Relaxed point defects in CdZn4Se5 (I-4)

Each is one defect in a periodic cell, named by the atoms that it adds and removes. Nearby atoms may have rearranged, and its site needn't be the most stable one. Unless it was free, the lattice is the bulk crystal's, which may come from another functional.

Cd in place of one Se atom (Cd6Se24Zn20, charge -1, atomic moments summing to 0.5 μB), relaxed in r2SCAN+rVV10:
50
Lattice="0 9.0498 -5.7376 9.0498 0 -5.7376 -4.5249 -4.5249 -8.6064" pbc="T T T"
Zn 1.77 3.605 -17.17
Se 3.581 2.593 -15.888
Se 0.009 4.542 -15.738
Se 5.447 6.213 -15.633
Zn 2.766 0.804 -14.428
Zn -0.878 2.751 -14.329
Cd 4.592 4.102 -13.884
Se 1.017 1.9 -13.034
Se 4.444 -0.23 -12.912
Se 2.65 -3.617 -12.779
Se -2.585 3.567 -12.779
Se 2.606 5.524 -12.778
Cd 6.832 3.254 -12.379
Zn 4.552 2.063 -12.152
Cd 0.062 0.001 -11.481
Zn 1.713 3.682 -11.454
Zn 7.366 5.56 -11.531
Zn 3.651 7.288 -11.462
Zn -3.536 1.776 -11.401
Zn -1.843 5.443 -11.39
Zn 3.666 -1.951 -11.315
Se -3.526 -2.583 -10.174
Se 7.014 1.133 -10.136
Se 3.424 2.589 -10.077
Se 5.515 6.459 -10.134
Se -0.003 4.573 -10.016
Se 1.913 -0.999 -9.897
Se -1.788 0.969 -9.899
Zn 6.362 -0.847 -8.76
Zn 8.185 2.727 -8.699
Cd 4.553 4.505 -8.692
Cd -4.453 -4.463 -8.59
Zn -2.716 -0.876 -8.606
Zn -0.678 2.733 -8.571
Zn 0.955 6.326 -8.587
Zn 0.87 -2.734 -8.539
Zn 2.84 0.799 -8.54
Se -0.89 7.293 -7.332
Se -0.997 -1.895 -7.197
Se 4.651 -0.047 -7.174
Se 1.143 1.849 -7.203
Se 6.423 3.497 -7.144
Se 2.688 5.483 -7.082
Cd -0.042 0.058 -5.684
Zn 5.488 1.747 -5.734
Zn 1.835 3.65 -5.699
Se 3.643 2.617 -4.398
Se 0.102 4.592 -4.262
Se 1.921 -0.932 -4.203
Zn 2.788 0.915 -2.864

Zn in place of one Se atom (Cd5Se24Zn21, charge +2), relaxed in r2SCAN+rVV10:
50
Lattice="0 9.0498 -5.7376 9.0498 0 -5.7376 -4.5249 -4.5249 -8.6064" pbc="T T T"
Zn 1.757 3.62 -17.189
Se 3.573 2.579 -15.879
Se -0.008 4.519 -15.783
Cd 4.374 4.604 -14.498
Zn 2.71 0.897 -14.328
Zn -0.893 2.758 -14.347
Se 0.942 1.887 -13.006
Se 4.511 -0.049 -12.942
Se 2.621 -3.595 -12.801
Se -2.643 3.558 -12.846
Se 2.654 5.495 -12.802
Zn 6.558 3.49 -12.695
Zn 3.609 -1.821 -11.466
Cd 0.001 -0.038 -11.49
Zn -3.618 1.798 -11.517
Zn 1.773 3.614 -11.536
Zn -1.791 5.403 -11.53
Zn 3.632 7.323 -11.495
Zn 7.428 5.786 -11.278
Zn 5.217 1.458 -11.248
Se -3.561 -2.6 -10.18
Se 5.531 -2.609 -10.149
Se 3.517 2.652 -10.111
Se 0.02 4.579 -10.091
Se 5.45 6.416 -10.131
Se -1.937 0.952 -9.951
Se 7.176 1.002 -9.977
Se 1.907 -0.969 -9.942
Zn -0.606 2.616 -8.921
Cd -4.522 -4.472 -8.634
Zn 0.91 -2.764 -8.633
Zn -2.723 -0.945 -8.603
Zn 6.274 -0.852 -8.615
Zn 2.727 0.882 -8.596
Zn 8.127 2.782 -8.574
Cd 4.549 4.508 -8.556
Zn 0.949 6.312 -8.61
Se -0.946 -1.931 -7.292
Se -0.957 7.181 -7.337
Se 4.528 0.031 -7.18
Se 0.929 1.905 -7.249
Se 2.635 5.502 -7.08
Se 6.428 3.545 -7.037
Cd 0.003 -0.062 -5.754
Zn 1.808 3.655 -5.767
Zn 5.42 1.775 -5.698
Se 3.538 2.621 -4.412
Se -0.006 4.504 -4.335
Se 1.91 -0.962 -4.215
Zn 2.752 0.898 -2.88

Zn in place of one Se atom (Cd5Se24Zn21, charge +4), relaxed in r2SCAN+rVV10:
50
Lattice="0 9.0498 -5.7376 9.0498 0 -5.7376 -4.5249 -4.5249 -8.6064" pbc="T T T"
Zn 1.766 3.569 -17.33
Se 3.605 2.697 -15.961
Se 0.033 4.472 -15.832
Zn 2.378 1.093 -14.787
Zn -1.131 2.828 -14.513
Cd 4.611 4.53 -14.377
Cd -4.473 4.467 -14.328
Se 0.975 1.912 -13.002
Se 2.634 -3.604 -12.868
Se 6.537 3.599 -12.902
Se 2.712 5.565 -12.92
Se -2.603 3.51 -12.777
Cd -0.345 -0.061 -11.552
Zn -3.652 1.698 -11.539
Zn 1.811 3.861 -11.532
Zn -1.752 5.367 -11.501
Zn 7.358 5.463 -11.537
Zn 3.657 7.288 -11.459
Zn 2.37 0.953 -11.335
Zn 5.807 2.216 -11.173
Zn 3.476 -2.287 -11.132
Se -3.544 -2.701 -10.158
Se 5.578 -2.584 -10.164
Se 3.633 2.624 -10.188
Se 5.516 6.352 -10.213
Se 0.032 4.518 -10.082
Se 1.865 -0.916 -9.955
Se 7.268 0.914 -9.913
Se -1.986 1.012 -9.873
Zn -2.333 -1.12 -8.929
Zn 6.354 -0.901 -8.569
Zn -0.772 2.745 -8.648
Zn 8.254 2.751 -8.643
Zn 0.909 6.279 -8.642
Zn 0.781 -2.946 -8.5
Cd 4.619 4.648 -8.503
Zn 2.876 0.878 -8.432
Se 1.025 1.892 -7.317
Se -0.898 7.16 -7.304
Se -0.933 -1.896 -7.21
Se 4.63 -0.025 -7.13
Se 6.502 3.492 -7.083
Se 2.618 5.433 -7.1
Cd 0.116 0.029 -5.75
Zn 1.771 3.595 -5.753
Zn 5.425 1.791 -5.716
Se 3.53 2.537 -4.449
Se 0.015 4.493 -4.352
Se 1.934 -1.024 -4.218
Zn 2.742 0.82 -2.9

Zn in place of one Se atom (Cd5Se24Zn21, charge -2), relaxed in r2SCAN+rVV10:
50
Lattice="0 9.0498 -5.7376 9.0498 0 -5.7376 -4.5249 -4.5249 -8.6064" pbc="T T T"
Zn 1.856 3.586 -17.063
Se 3.687 2.736 -15.701
Se -0.009 4.541 -15.734
Se 5.463 6.236 -15.667
Zn 2.779 0.89 -14.412
Zn -0.907 2.746 -14.322
Cd 4.825 4.346 -13.452
Se 0.981 1.889 -13.023
Se 4.422 -0.231 -12.942
Se 2.627 -3.62 -12.756
Se -2.625 3.537 -12.771
Se 2.561 5.543 -12.734
Zn 6.964 3.292 -12.559
Zn 5.065 1.936 -12.042
Zn 6.961 5.572 -11.9
Cd 0.051 -0.025 -11.475
Zn -3.688 1.726 -11.435
Zn 1.744 3.636 -11.448
Zn -1.822 5.398 -11.376
Zn 3.642 7.305 -11.405
Zn 3.691 -1.939 -11.337
Se -3.57 -2.57 -10.207
Se 3.524 2.554 -10.164
Se 6.992 1.107 -10.124
Se 5.513 6.498 -10.057
Se -1.846 0.936 -9.966
Se 0.004 4.488 -9.993
Se 1.923 -1.01 -9.902
Zn 6.396 -0.861 -8.781
Zn 8.131 2.774 -8.726
Cd 4.522 4.482 -8.702
Cd -4.467 -4.431 -8.57
Zn -2.743 -0.885 -8.624
Zn 2.949 0.796 -8.597
Zn 0.924 6.297 -8.602
Zn 0.854 -2.732 -8.539
Zn -0.691 2.603 -8.506
Se 1.242 1.791 -7.251
Se -0.864 7.348 -7.341
Se -1.024 -1.909 -7.201
Se 4.692 -0.07 -7.157
Se 6.415 3.546 -7.114
Se 2.661 5.469 -7.08
Cd -0.07 0.095 -5.74
Zn 5.475 1.763 -5.73
Zn 1.745 3.635 -5.705
Se 3.6 2.614 -4.408
Se -0.083 4.598 -4.396
Se 1.868 -0.926 -4.205
Zn 2.759 0.906 -2.868

Zn in place of one Se atom (Cd5Se24Zn21, charge -4), relaxed in r2SCAN+rVV10:
50
Lattice="0 9.0498 -5.7376 9.0498 0 -5.7376 -4.5249 -4.5249 -8.6064" pbc="T T T"
Zn 1.804 3.617 -17.099
Se 3.625 2.738 -15.775
Se 5.454 6.273 -15.76
Se -0.033 4.575 -15.724
Zn 2.794 0.913 -14.433
Zn -0.924 2.763 -14.317
Cd 5.39 4.049 -13.712
Se 0.985 1.898 -13.048
Se 2.777 5.473 -12.975
Se 4.469 -0.094 -12.944
Se 2.626 -3.594 -12.784
Se -2.613 3.577 -12.753
Zn 5.269 2.026 -11.795
Zn 6.763 5.293 -11.674
Zn 1.873 3.716 -11.594
Cd 0.053 -0.04 -11.514
Zn 3.51 7.221 -11.453
Zn 3.73 -1.842 -11.42
Zn -3.633 1.734 -11.377
Zn -1.794 5.513 -11.434
Se -3.551 -2.597 -10.16
Se 0.12 4.621 -10.179
Se 3.493 2.564 -10.149
Se -1.783 0.944 -9.98
Se 5.37 6.524 -10.016
Se 1.938 -0.991 -9.949
Se 7.006 0.867 -9.813
Zn 8.139 2.715 -8.692
Zn -1.216 3.08 -8.749
Cd 4.488 4.465 -8.668
Cd -4.498 -4.513 -8.607
Zn -2.75 -0.836 -8.638
Zn 0.875 6.345 -8.602
Zn 0.92 -2.714 -8.512
Zn 6.404 -1.072 -8.547
Zn 2.856 0.828 -8.545
Se 1.067 1.928 -7.397
Se -0.984 -1.818 -7.252
Se 4.598 -0.113 -7.121
Se 6.407 3.539 -7.098
Se 2.627 5.493 -7.069
Se -0.903 7.082 -7.126
Zn -1.723 3.057 -6.458
Cd -0.181 0.284 -5.798
Zn 5.449 1.72 -5.756
Zn 1.675 3.61 -5.744
Se 3.574 2.603 -4.453
Se 1.772 -0.886 -4.257
Se -0.009 4.577 -4.258
Zn 2.744 0.892 -2.896

Zn in place of one Se atom (Cd5Se24Zn21, charge +3, atomic moments summing to 0.5 μB), relaxed in r2SCAN+rVV10:
50
Lattice="0 9.0498 -5.7376 9.0498 0 -5.7376 -4.5249 -4.5249 -8.6064" pbc="T T T"
Zn 1.765 3.56 -17.256
Se 3.586 2.647 -15.893
Se 0.027 4.483 -15.8
Zn 2.508 0.999 -14.578
Zn -1.004 2.759 -14.445
Cd 4.554 4.571 -14.4
Cd -4.486 4.472 -14.33
Se 0.939 1.91 -12.962
Se 6.478 3.631 -12.892
Se 2.679 5.52 -12.859
Se 2.625 -3.618 -12.845
Se -2.6 3.512 -12.795
Zn 2.945 0.645 -11.819
Cd -0.213 -0.008 -11.484
Zn -3.661 1.729 -11.515
Zn 1.758 3.764 -11.508
Zn -1.773 5.38 -11.498
Zn 7.339 5.473 -11.518
Zn 3.645 7.279 -11.463
Zn 3.493 -2.076 -11.286
Zn 5.721 2.219 -11.184
Se -3.548 -2.698 -10.166
Se 5.528 -2.558 -10.196
Se 3.543 2.558 -10.204
Se 5.507 6.373 -10.187
Se 0.002 4.532 -10.056
Se 1.841 -0.9 -9.943
Se 7.218 0.937 -9.917
Se -1.989 1.01 -9.875
Zn -2.346 -1.113 -8.92
Zn 0.867 -2.861 -8.563
Zn 6.303 -0.892 -8.577
Zn -0.822 2.758 -8.619
Zn 8.229 2.757 -8.631
Cd 4.589 4.573 -8.561
Zn 0.909 6.296 -8.629
Zn 2.794 0.887 -8.483
Se 0.99 1.919 -7.284
Se -0.931 7.171 -7.309
Se -0.918 -1.908 -7.226
Se 4.567 -0.008 -7.143
Se 6.477 3.498 -7.072
Se 2.629 5.443 -7.112
Cd 0.074 0.032 -5.743
Zn 5.412 1.776 -5.705
Zn 1.794 3.621 -5.738
Se 3.551 2.592 -4.405
Se 0.012 4.508 -4.337
Se 1.922 -1.001 -4.218
Zn 2.771 0.835 -2.901

Zn in place of one Se atom (Cd5Se24Zn21, charge -1, atomic moments summing to 0.5 μB), relaxed in r2SCAN+rVV10:
50
Lattice="0 9.0498 -5.7376 9.0498 0 -5.7376 -4.5249 -4.5249 -8.6064" pbc="T T T"
Zn 1.77 3.611 -17.175
Se 3.57 2.588 -15.859
Se 0 4.541 -15.752
Se 5.432 6.176 -15.622
Zn 2.744 0.809 -14.388
Zn -0.881 2.752 -14.33
Cd 4.524 3.9 -13.748
Se 0.993 1.893 -13.019
Se 4.455 -0.195 -12.907
Se 2.654 -3.604 -12.773
Se -2.595 3.563 -12.779
Se 2.626 5.499 -12.795
Zn 6.821 3.487 -12.577
Zn 5.002 1.953 -11.882
Zn 7.396 5.538 -11.563
Zn 1.737 3.661 -11.461
Zn 3.669 7.274 -11.477
Cd 0.045 0.005 -11.448
Zn -3.547 1.78 -11.387
Zn -1.853 5.442 -11.378
Zn 3.699 -1.938 -11.316
Se -3.566 -2.579 -10.206
Se 6.976 1.128 -10.184
Se 3.458 2.586 -10.094
Se 5.54 6.447 -10.148
Se 0.013 4.565 -10.034
Se 1.922 -1.001 -9.899
Se -1.805 0.989 -9.871
Zn 6.312 -0.87 -8.79
Zn 8.13 2.755 -8.724
Cd 4.537 4.516 -8.68
Cd -4.459 -4.459 -8.591
Zn -2.736 -0.89 -8.619
Zn 0.934 6.342 -8.611
Zn 0.878 -2.742 -8.55
Zn 2.831 0.815 -8.548
Zn -0.721 2.785 -8.527
Se -0.907 7.321 -7.353
Se -1.004 -1.914 -7.214
Se 4.638 -0.037 -7.176
Se 1.118 1.866 -7.215
Se 6.412 3.503 -7.126
Se 2.663 5.498 -7.089
Cd -0.054 0.051 -5.725
Zn 5.482 1.744 -5.724
Zn 1.834 3.652 -5.704
Se 3.636 2.626 -4.389
Se 0.093 4.596 -4.27
Se 1.915 -0.93 -4.238
Zn 2.766 0.909 -2.878

Zn in place of one Se atom (Cd5Se24Zn21, charge -3, atomic moments summing to 0.5 μB), relaxed in r2SCAN+rVV10:
50
Lattice="0 9.0498 -5.7376 9.0498 0 -5.7376 -4.5249 -4.5249 -8.6064" pbc="T T T"
Zn 1.832 3.611 -17.089
Se 3.654 2.723 -15.75
Se -0.019 4.561 -15.733
Se 5.464 6.261 -15.725
Zn 2.787 0.893 -14.418
Zn -0.907 2.755 -14.326
Cd 5.029 4.235 -13.589
Se 0.984 1.89 -13.037
Se 4.438 -0.171 -12.941
Se 2.631 -3.605 -12.776
Se -2.616 3.547 -12.768
Se 2.65 5.515 -12.845
Zn 7.046 3.206 -12.374
Zn 5.12 1.968 -11.905
Zn 6.854 5.48 -11.826
Cd 0.041 -0.023 -11.486
Zn 1.791 3.678 -11.518
Zn 3.706 -1.894 -11.383
Zn -3.659 1.713 -11.422
Zn -1.813 5.442 -11.41
Zn 3.586 7.274 -11.433
Se -3.551 -2.575 -10.186
Se 3.479 2.557 -10.14
Se 0.051 4.55 -10.077
Se -1.819 0.961 -9.964
Se 6.992 0.994 -9.984
Se 5.444 6.516 -10.039
Se 1.925 -1 -9.929
Zn 6.432 -0.96 -8.674
Zn 8.146 2.742 -8.714
Cd 4.52 4.468 -8.698
Cd -4.467 -4.454 -8.582
Zn -2.749 -0.845 -8.63
Zn 2.896 0.8 -8.563
Zn -0.833 2.794 -8.558
Zn 0.917 6.307 -8.598
Zn 0.879 -2.717 -8.53
Se 1.162 1.84 -7.293
Se -1.013 -1.869 -7.228
Se 4.659 -0.092 -7.152
Se -0.859 7.233 -7.234
Se 6.418 3.536 -7.111
Se 2.66 5.475 -7.076
Cd -0.115 0.157 -5.754
Zn 5.467 1.739 -5.748
Zn 1.729 3.628 -5.714
Se 3.598 2.608 -4.425
Se -0.047 4.576 -4.342
Se 1.827 -0.918 -4.227
Zn 2.752 0.897 -2.886

Se in place of one Zn atom (Cd10Se51Zn39, charge +2), relaxed in r2SCAN+rVV10:
100
Lattice="-9.0498 -9.0498 -5.7376 -13.5747 4.5249 -2.8688 9.0498 0 -11.4752" pbc="T T T"
Zn -3.648 -7.279 -17.202
Zn -7.281 -5.439 -17.211
Zn -10.861 -3.708 -17.138
Se -5.497 -6.426 -15.882
Se -12.61 -2.619 -15.873
Se -3.57 -2.618 -15.867
Se -9.04 -4.532 -15.765
Se -1.92 -8.082 -15.669
Se -0.111 -4.426 -15.69
Se -7.132 -0.981 -15.666
Zn -0.928 -6.36 -14.289
Zn -9.953 -6.315 -14.337
Cd -13.587 -4.543 -14.335
Cd -4.543 -4.532 -14.34
Cd 4.568 -4.445 -14.266
Zn -8.158 -2.752 -14.325
Zn 0.947 -2.651 -14.257
Zn -11.811 -0.898 -14.322
Zn -2.759 -0.888 -14.341
Zn -6.299 0.896 -14.331
Cd -4.572 4.43 -14.27
Se -8.084 -7.154 -13.022
Se -10.018 -1.899 -13.009
Se -0.979 -1.898 -13.004
Se -8.08 1.898 -13.003
Se 0.971 1.897 -13.009
Se -4.525 -0.003 -12.905
Se 4.522 0.002 -12.902
Se -11.675 -5.496 -12.815
Se -2.629 -5.479 -12.803
Se -15.481 -3.556 -12.809
Se -6.437 -3.559 -12.801
Se 2.621 -3.556 -12.778
Se -2.61 3.542 -12.803
Zn -3.613 -7.29 -11.486
Zn -16.306 -5.44 -11.501
Zn -7.29 -5.433 -11.509
Zn -10.846 -3.621 -11.499
Zn -1.764 -3.623 -11.467
Zn -14.462 -1.779 -11.491
Zn -5.428 -1.778 -11.481
Cd -9.057 0.002 -11.47
Cd 0.009 0.006 -11.461
Zn -3.632 1.757 -11.455
Zn -7.293 3.611 -11.457
Zn 3.638 -1.757 -11.444
Se -5.504 -6.432 -10.166
Se -14.537 -6.43 -10.144
Se -9.063 -4.536 -10.061
Se -12.611 -2.62 -10.142
Se -3.558 -2.608 -10.148
Se -5.494 2.619 -10.142
Se -18.087 -4.549 -10.044
Se -0.004 -4.519 -10.037
Se -16.183 -0.958 -9.937
Se -7.136 -0.973 -9.926
Se 1.904 -0.967 -9.936
Se -10.953 0.971 -9.942
Se -1.904 0.959 -9.939
Zn -6.202 -8.205 -8.68
Zn -10.041 -6.254 -8.659
Cd -4.446 -4.571 -8.677
Zn -17.101 -2.807 -8.681
Zn -8.261 -2.716 -8.684
Cd -13.583 -4.517 -8.627
Zn 0.904 -2.75 -8.608
Zn -11.821 -0.88 -8.63
Zn -2.741 -0.897 -8.605
Zn -6.302 0.907 -8.603
Zn 2.754 0.899 -8.613
Zn -9.945 2.751 -8.621
Se -8.121 -7.25 -7.355
Se -10.03 -1.878 -7.277
Se -0.966 -1.907 -7.283
Se -8.089 1.904 -7.284
Se -18.944 -1.961 -7.2
Se -13.572 0.002 -7.167
Se -4.528 -0.007 -7.173
Se 4.518 0.007 -7.173
Se -11.686 -5.493 -7.064
Se -15.475 -3.565 -7.056
Se -6.413 -3.486 -7.14
Se -11.681 3.55 -7.077
Zn -10.91 -3.578 -5.806
Cd 0.003 -0.002 -5.76
Se -7.273 -5.446 -5.742
Zn -1.745 -3.615 -5.743
Zn -14.469 -1.765 -5.74
Zn -5.385 -1.694 -5.655
Cd -9.064 0.031 -5.739
Zn -12.665 1.763 -5.732
Zn -3.624 1.782 -5.735
Se -3.542 -2.623 -4.405
Se -14.545 2.607 -4.418
Se -7.158 -0.941 -4.203
Se -10.957 0.968 -4.19
Se -1.897 0.95 -4.204
Zn -2.761 -0.886 -2.851
Zn -6.286 0.919 -2.857
Zn -9.933 2.731 -2.856

Se in place of one Cd atom (Cd9Se51Zn40, charge +2), relaxed in r2SCAN+rVV10:
100
Lattice="-9.0498 -9.0498 -5.7376 -13.5747 4.5249 -2.8688 9.0498 0 -11.4752" pbc="T T T"
Zn -3.67 -7.255 -17.279
Zn -7.26 -5.424 -17.22
Zn -10.8 -3.542 -17.181
Se -5.472 -6.443 -15.876
Se -12.602 -2.632 -15.853
Se -3.565 -2.623 -15.878
Se -9.056 -4.535 -15.798
Se -1.881 -8.095 -15.686
Se -7.139 -0.956 -15.677
Zn -9.961 -6.294 -14.338
Zn -0.834 -6.24 -14.297
Cd -13.576 -4.527 -14.306
Cd -4.533 -4.516 -14.336
Cd 4.521 -4.515 -14.325
Zn -8.156 -2.749 -14.335
Zn 0.913 -2.735 -14.326
Zn -11.79 -0.893 -14.311
Zn -2.747 -0.923 -14.343
Zn -6.319 0.847 -14.272
Se -4.527 4.515 -14.337
Se -8.088 -7.147 -13.029
Se -10.016 -1.924 -12.999
Se -0.967 -1.913 -13.017
Se -8.105 1.886 -13.011
Se 0.938 1.913 -13.002
Se -4.521 -0.024 -12.903
Se 4.488 -0.002 -12.905
Se -11.67 -5.502 -12.794
Se -2.625 -5.522 -12.824
Se -15.485 -3.557 -12.797
Se -6.442 -3.573 -12.807
Se 2.618 -3.571 -12.8
Se -2.644 3.574 -12.811
Zn -3.624 -7.292 -11.458
Zn -16.318 -5.435 -11.492
Zn -7.291 -5.44 -11.486
Zn -10.824 -3.644 -11.458
Zn -1.755 -3.641 -11.488
Zn -14.463 -1.774 -11.473
Zn -5.432 -1.806 -11.457
Zn 3.599 -1.785 -11.467
Cd -9.067 -0.028 -11.452
Cd -0.001 -0.02 -11.474
Zn -3.684 1.714 -11.435
Zn -7.288 3.535 -11.447
Se -3.553 -2.644 -10.165
Se -14.545 -6.428 -10.142
Se -5.512 -6.437 -10.129
Se -12.602 -2.614 -10.135
Se -5.492 2.621 -10.115
Se -9.039 -4.553 -10.011
Se -18.087 -4.514 -10.041
Se -0.001 -4.532 -10.039
Se -1.91 0.981 -9.96
Se -16.182 -0.962 -9.936
Se -7.149 -0.979 -9.935
Se 1.897 -0.972 -9.936
Se -10.964 0.968 -9.942
Zn -6.249 -8.211 -8.648
Zn -10.035 -6.288 -8.626
Cd -13.592 -4.51 -8.627
Cd -4.504 -4.529 -8.607
Zn -8.158 -2.752 -8.595
Zn 0.891 -2.759 -8.607
Zn -17.166 -2.746 -8.607
Zn -11.807 -0.891 -8.604
Zn -2.766 -0.909 -8.634
Zn -6.306 0.869 -8.592
Zn 2.742 0.888 -8.615
Zn -9.932 2.738 -8.629
Se -19.046 -1.901 -7.283
Se -10.021 -1.9 -7.276
Se -0.98 -1.901 -7.295
Se -8.088 1.901 -7.279
Se -8.099 -7.171 -7.249
Se -13.589 0.021 -7.156
Se -4.522 -0.019 -7.174
Se 4.541 0.009 -7.195
Se -11.685 -5.474 -7.065
Se -15.469 -3.557 -7.059
Se -6.429 -3.585 -7.07
Se -11.679 3.558 -7.101
Zn -1.769 -3.611 -5.751
Cd -9.038 -0.007 -5.752
Cd -0.012 -0.004 -5.774
Zn -12.604 1.758 -5.769
Zn -7.257 -5.375 -5.666
Zn -10.835 -3.599 -5.742
Zn -14.468 -1.773 -5.731
Zn -5.423 -1.776 -5.723
Zn -3.647 1.767 -5.745
Se -3.542 -2.621 -4.383
Se -14.543 2.637 -4.397
Se -9.062 -4.504 -4.301
Se -7.15 -0.968 -4.203
Se -10.952 0.953 -4.196
Se -1.902 0.96 -4.215
Zn -2.822 -0.841 -2.897
Zn -6.329 0.914 -2.888
Zn -9.911 2.734 -2.938
